Relaxed surfaces of Mo2WB2 (Pmmn)

Miller indices refer to the conventional cell with roughly a = 3.1 Å, b = 3.2 Å, c = 11.6 Å. A slab's termination, or an adsorbate's site, needn't be the most stable one. Unless it was free, the lattice is the bulk crystal's, which may come from another functional.

A (001) slab (4 B, 4 Mo and 2 W atoms), relaxed in RPBE:
10
Lattice="3.1374 0 0 0 3.1833 0 0 0 24.6405" pbc="T T F"
Mo 2.353 2.387 7.474
B 0.784 0.796 8.019
B 2.353 0.796 9.055
Mo 0.784 2.387 9.856
W 2.353 0.796 11.562
W 0.784 2.387 13.079
Mo 2.353 0.796 14.785
B 0.784 2.387 15.586
B 2.353 2.387 16.621
Mo 0.784 0.796 17.167

A (001) slab with N added as an adsorbate (16 B, 16 Mo, 1 N and 8 W atoms), relaxed in RPBE with the first 24 atoms held:
41
Lattice="0 6.3666 0 -6.2749 -3.1833 0 0 0 24.6405" pbc="T T F"
Mo -3.922 -0.796 6.224
Mo -3.922 2.387 6.224
Mo -0.784 2.387 6.224
Mo -0.784 5.571 6.224
B -5.491 -2.387 6.769
B -5.491 0.796 6.769
B -2.353 0.796 6.769
B -2.353 3.979 6.769
B -3.922 0.796 7.805
B -0.784 0.796 7.805
B -3.922 3.979 7.805
B -0.784 3.979 7.805
Mo -5.491 -0.796 8.606
Mo -2.353 -0.796 8.606
Mo -5.491 2.387 8.606
Mo -2.353 2.387 8.606
W -3.922 0.796 10.312
W -0.784 0.796 10.312
W -3.922 3.979 10.312
W -0.784 3.979 10.312
W -5.491 -0.796 11.829
W -2.353 -0.796 11.829
W -5.491 2.387 11.829
W -2.353 2.387 11.829
Mo -3.922 0.821 13.518
Mo -3.922 3.954 13.518
Mo -0.784 0.796 13.555
Mo -0.784 3.979 13.555
B -5.529 -0.796 14.284
B -2.314 -0.796 14.284
B -5.492 2.387 14.37
B -2.352 2.387 14.37
B -3.922 -0.796 15.149
B -3.922 2.387 15.345
B -0.811 2.387 15.412
B -0.757 5.571 15.412
Mo -5.47 -2.314 15.951
Mo -5.47 0.723 15.951
Mo -2.374 0.723 15.951
Mo -2.374 4.052 15.951
N -3.922 -0.796 16.687

A (111) slab (16 B, 16 Mo and 8 W atoms), relaxed in RPBE:
40
Lattice="4.4696 0 0 2.2023 11.9346 0 0 0 22.5368" pbc="T T F"
B 1.142 2.227 7.459
Mo 3.377 2.897 7.721
B 4.494 9.836 7.747
W 1.164 4.575 7.837
B 4.53 0.908 7.919
Mo 2.254 10.418 8.01
W 3.407 6.092 8.117
B 3.43 8.457 8.133
Mo 2.275 0.273 8.217
Mo 5.632 7.794 8.463
B 3.41 1.75 9.625
Mo 1.152 2.498 9.786
B 2.283 9.31 9.899
W 3.405 4.168 10.009
Mo 4.497 10.005 10.062
W 1.194 5.662 10.27
Mo 2.278 11.777 10.327
B 2.302 0.544 10.458
Mo 3.434 7.345 10.589
B 5.661 8.09 10.722
B 1.205 1.334 11.815
Mo 3.433 2.08 11.948
B 4.564 8.881 12.079
Mo 2.321 9.582 12.21
W 1.203 3.762 12.267
W 3.461 5.256 12.528
Mo 4.572 11.354 12.475
B 0.114 0.114 12.638
Mo 5.714 6.926 12.751
B 3.457 7.675 12.912
Mo 1.235 1.631 14.073
Mo 4.592 9.152 14.32
B 3.436 0.967 14.404
W 3.46 3.332 14.419
Mo 2.346 10.941 14.527
B 2.336 8.517 14.617
W 1.233 4.849 14.7
Mo 3.49 6.527 14.816
B 4.574 11.523 14.79
B 5.725 7.197 15.078

A (111) slab with N added as an adsorbate (32 B, 32 Mo, 1 N and 16 W atoms), relaxed in RPBE with the first 42 atoms held:
81
Lattice="8.9391 0 0 2.2023 11.9346 0 0 0 22.5368" pbc="T T F"
B 1.142 2.227 6.209
B 5.611 2.227 6.209
Mo 3.377 2.897 6.471
Mo 7.846 2.897 6.471
B 4.494 9.836 6.497
B 8.964 9.836 6.497
W 1.164 4.575 6.587
W 5.634 4.575 6.587
B 4.53 0.908 6.669
B 9 0.908 6.669
Mo 2.254 10.418 6.76
Mo 6.723 10.418 6.76
W 3.407 6.092 6.867
W 7.876 6.092 6.867
B 3.43 8.457 6.883
B 7.9 8.457 6.883
Mo 2.275 0.273 6.967
Mo 6.744 0.273 6.967
Mo 5.632 7.794 7.213
Mo 10.102 7.794 7.213
B 3.41 1.75 8.375
B 7.879 1.75 8.375
Mo 1.152 2.498 8.536
Mo 5.622 2.498 8.536
B 2.283 9.31 8.649
B 6.752 9.31 8.649
W 3.405 4.168 8.759
W 7.875 4.168 8.759
Mo 4.497 10.005 8.812
Mo 8.966 10.005 8.812
W 1.194 5.662 9.02
W 5.663 5.662 9.02
Mo 2.278 11.777 9.077
Mo 6.748 11.777 9.077
B 2.302 0.544 9.208
B 6.772 0.544 9.208
Mo 3.434 7.345 9.339
Mo 7.903 7.345 9.339
B 5.661 8.09 9.472
B 10.131 8.09 9.472
B 1.205 1.334 10.565
B 5.675 1.334 10.565
Mo 3.437 2.086 10.696
Mo 7.896 2.06 10.679
B 4.565 8.875 10.826
B 9.036 8.885 10.827
W 1.196 3.764 11.031
W 5.68 3.762 11.035
Mo 2.323 9.578 10.964
Mo 6.787 9.589 10.957
Mo 4.569 11.349 11.225
Mo 9.043 11.349 11.218
W 3.464 5.254 11.293
W 7.928 5.26 11.258
B 0.112 0.114 11.393
B 4.585 0.108 11.375
Mo 5.729 6.927 11.511
Mo 10.176 6.923 11.51
B 7.928 7.685 11.646
B 3.456 7.671 11.671
Mo 1.244 1.627 12.814
Mo 5.688 1.618 12.814
B 7.913 0.919 13.044
Mo 4.593 9.158 13.066
Mo 9.062 9.16 13.066
B 3.434 1.003 13.25
W 7.933 3.27 13.193
W 3.459 3.36 13.179
B 6.812 8.532 13.326
Mo 2.351 10.921 13.273
Mo 6.81 10.956 13.275
B 2.344 8.504 13.353
W 1.204 4.853 13.484
W 5.742 4.866 13.489
B 4.578 11.539 13.548
B 9.046 11.508 13.53
Mo 3.488 6.5 13.569
Mo 7.954 6.553 13.607
B 5.709 7.229 13.81
B 10.194 7.204 13.815
N 7.907 4.701 14.495

A (111) slab with N added as an adsorbate (32 B, 32 Mo, 1 N and 16 W atoms), relaxed in RPBE with the first 42 atoms held:
81
Lattice="8.9391 0 0 2.2023 11.9346 0 0 0 22.5368" pbc="T T F"
B 1.142 2.227 6.209
B 5.611 2.227 6.209
Mo 3.377 2.897 6.471
Mo 7.846 2.897 6.471
B 4.494 9.836 6.497
B 8.964 9.836 6.497
W 1.164 4.575 6.587
W 5.634 4.575 6.587
B 4.53 0.908 6.669
B 9 0.908 6.669
Mo 2.254 10.418 6.76
Mo 6.723 10.418 6.76
W 3.407 6.092 6.867
W 7.876 6.092 6.867
B 3.43 8.457 6.883
B 7.9 8.457 6.883
Mo 2.275 0.273 6.967
Mo 6.744 0.273 6.967
Mo 5.632 7.794 7.213
Mo 10.102 7.794 7.213
B 3.41 1.75 8.375
B 7.879 1.75 8.375
Mo 1.152 2.498 8.536
Mo 5.622 2.498 8.536
B 2.283 9.31 8.649
B 6.752 9.31 8.649
W 3.405 4.168 8.759
W 7.875 4.168 8.759
Mo 4.497 10.005 8.812
Mo 8.966 10.005 8.812
W 1.194 5.662 9.02
W 5.663 5.662 9.02
Mo 2.278 11.777 9.077
Mo 6.748 11.777 9.077
B 2.302 0.544 9.208
B 6.772 0.544 9.208
Mo 3.434 7.345 9.339
Mo 7.903 7.345 9.339
B 5.661 8.09 9.472
B 10.131 8.09 9.472
B 1.205 1.334 10.565
B 5.675 1.334 10.565
Mo 3.424 2.075 10.717
Mo 7.916 2.08 10.707
B 4.564 8.873 10.827
B 9.029 8.893 10.829
W 1.194 3.781 10.985
W 5.677 3.757 11.032
Mo 2.325 9.594 10.953
Mo 6.789 9.577 10.962
Mo 4.571 11.342 11.216
Mo 9.035 11.361 11.23
W 3.457 5.249 11.292
W 7.939 5.259 11.291
B 0.108 0.101 11.369
B 4.579 0.133 11.411
Mo 5.717 6.917 11.499
Mo 10.18 6.954 11.483
B 3.459 7.67 11.653
B 7.926 7.675 11.663
Mo 5.72 1.663 12.828
Mo 1.242 1.566 12.868
B 3.468 0.907 13
B 7.891 0.944 13.104
Mo 4.594 9.142 13.07
Mo 9.059 9.159 13.068
W 3.421 3.321 13.201
W 7.994 3.324 13.196
Mo 2.355 10.935 13.265
Mo 6.835 10.918 13.276
W 5.708 4.813 13.436
B 2.339 8.543 13.379
B 6.797 8.506 13.367
W 1.248 4.924 13.49
B 4.584 11.491 13.522
B 9.044 11.527 13.547
Mo 3.478 6.547 13.56
Mo 7.963 6.541 13.568
B 5.725 7.166 13.817
B 10.189 7.242 13.816
N 1.277 3.113 14.198
